Relaxed structures: R-3 ZnPtF6(01-12) on P63/mmc BaNiO3(10-10)

1 cell of ZnPtF6(01-12) on 1 of BaNiO3(10-10), with [2-1-10] along [0001]; the film is strained by +4.3% and −2.5% in the plane and −0.6% along its normal. The learned potential PET-MAD placed the film on the substrate, for up to three pairs of terminations. DFT then relaxed up to 6 Å on each side of the interface, with the rest of the substrate held and the rest of the film rigid, and the same atoms of each slab alone.

The interface (10 Ba, 30 F, 10 Ni, 30 O, 5 Pt and 5 Zn atoms), relaxed in r2SCAN+rVV10:
90
Lattice="4.7635 0 0 0 5.6156 0 0 0 56" pbc="T T F"
O 3.574 0.001 6.913
Ba 3.57 2.812 6.921
O 1.194 1.274 7.642
O 1.194 4.341 7.643
Ni 0.009 0.002 8.324
Ni 2.378 0.001 8.325
O 3.577 1.259 9.056
O 3.576 4.358 9.055
O 1.195 0.002 9.792
Ba 1.188 2.808 10.032
Ba 3.573 0 11.629
O 3.573 2.808 11.808
O 1.191 1.559 12.529
O 1.191 4.057 12.529
Ni 0 2.808 13.25
Ni 2.382 2.808 13.25
O 3.573 1.559 13.971
O 3.573 4.057 13.971
O 1.191 2.808 14.692
Ba 1.191 0 14.871
Ba 3.573 2.808 16.492
O 3.573 0 16.671
O 1.191 1.249 17.392
O 1.191 4.367 17.392
Ni 0 0 18.113
Ni 2.382 0 18.113
O 3.573 1.249 18.834
O 3.573 4.367 18.834
O 1.191 0 19.555
Ba 1.191 2.808 19.734
Ba 3.573 0 21.355
O 3.573 2.808 21.534
O 1.191 1.559 22.255
O 1.191 4.057 22.255
Ni 0 2.808 22.976
Ni 2.382 2.808 22.976
O 3.573 1.559 23.697
O 3.573 4.057 23.697
O 1.191 2.808 24.418
Ba 1.201 5.613 24.63
Ba 3.579 2.802 26.227
O 3.641 5.61 26.413
O 1.259 1.247 27.157
O 1.259 4.351 27.158
Ni 0.063 5.608 27.873
Ni 2.454 5.607 27.876
O 3.642 1.242 28.549
O 3.642 4.356 28.541
O 1.262 5.606 29.274
Ba 1.15 2.797 29.431
F 3.463 2.926 31.033
F 0.26 1.018 32.172
F 0.914 3.814 32.2
Pt 4.128 2.693 32.816
Zn 1.663 5.483 32.962
F 2.583 1.566 33.324
F 3.279 4.418 33.344
F 0.08 2.424 34.635
F 0.836 5.214 34.732
F 3.183 0.413 35.879
F 2.451 3.288 35.91
Zn 4.054 2.178 36.45
Pt 1.657 4.977 36.479
F 0.866 1.044 37.035
F 0.108 3.959 37.062
F 2.463 4.741 38.23
F 3.252 1.903 38.275
F 0.848 2.69 39.458
F 0.075 5.597 39.478
Pt 4.048 1.67 40.043
Zn 1.665 4.481 40.045
F 2.49 0.653 40.643
F 3.248 3.354 40.616
F 0.081 1.436 41.81
F 0.87 4.213 41.856
F 3.229 5 43.039
F 2.457 2.292 43.059
Zn 4.035 1.166 43.647
Pt 1.672 3.981 43.611
F 0.882 0.059 44.184
F 0.143 2.933 44.222
F 2.51 3.737 45.355
F 3.278 0.923 45.481
F 0.791 1.777 46.789
F 0.102 4.585 46.773
Zn 1.734 3.493 47.133
Pt 4.035 0.664 47.311
F 3.188 2.346 47.871
F 2.517 5.171 47.854
F 4.754 0.432 49.041

The strained slab of R-3 ZnPtF6(01-12) alone (30 F, 5 Pt and 5 Zn atoms), relaxed in r2SCAN+rVV10:
40
Lattice="4.7635 0 0 0 5.6156 0 0 0 32" pbc="T T F"
F 3.313 2.862 7.009
F 0.118 0.958 8.181
F 0.784 3.745 8.207
Pt 4.031 2.634 8.741
Zn 1.565 5.421 8.916
F 2.508 1.518 9.249
F 3.194 4.327 9.266
F 0.018 2.372 10.573
F 0.79 5.177 10.698
F 3.146 0.374 11.827
F 2.416 3.25 11.865
Zn 4.027 2.14 12.392
Pt 1.625 4.938 12.436
F 0.835 1.004 12.989
F 0.077 3.92 13.016
F 3.221 1.864 14.23
F 2.432 4.702 14.184
F 0.817 2.65 15.412
F 0.044 5.558 15.432
Pt 4.018 1.631 15.997
Zn 1.634 4.441 15.999
F 2.459 0.614 16.597
F 3.217 3.314 16.57
F 0.05 1.396 17.765
F 0.839 4.174 17.811
F 2.426 2.252 19.013
F 3.198 4.96 18.993
Zn 4.004 1.127 19.601
Pt 1.641 3.942 19.566
F 0.851 0.02 20.139
F 0.112 2.894 20.176
F 2.479 3.698 21.309
F 3.247 0.884 21.435
F 0.76 1.738 22.744
F 0.071 4.546 22.727
Zn 1.703 3.454 23.087
Pt 4.004 0.625 23.266
F 3.157 2.307 23.825
F 2.486 5.132 23.808
F 4.723 0.393 24.996
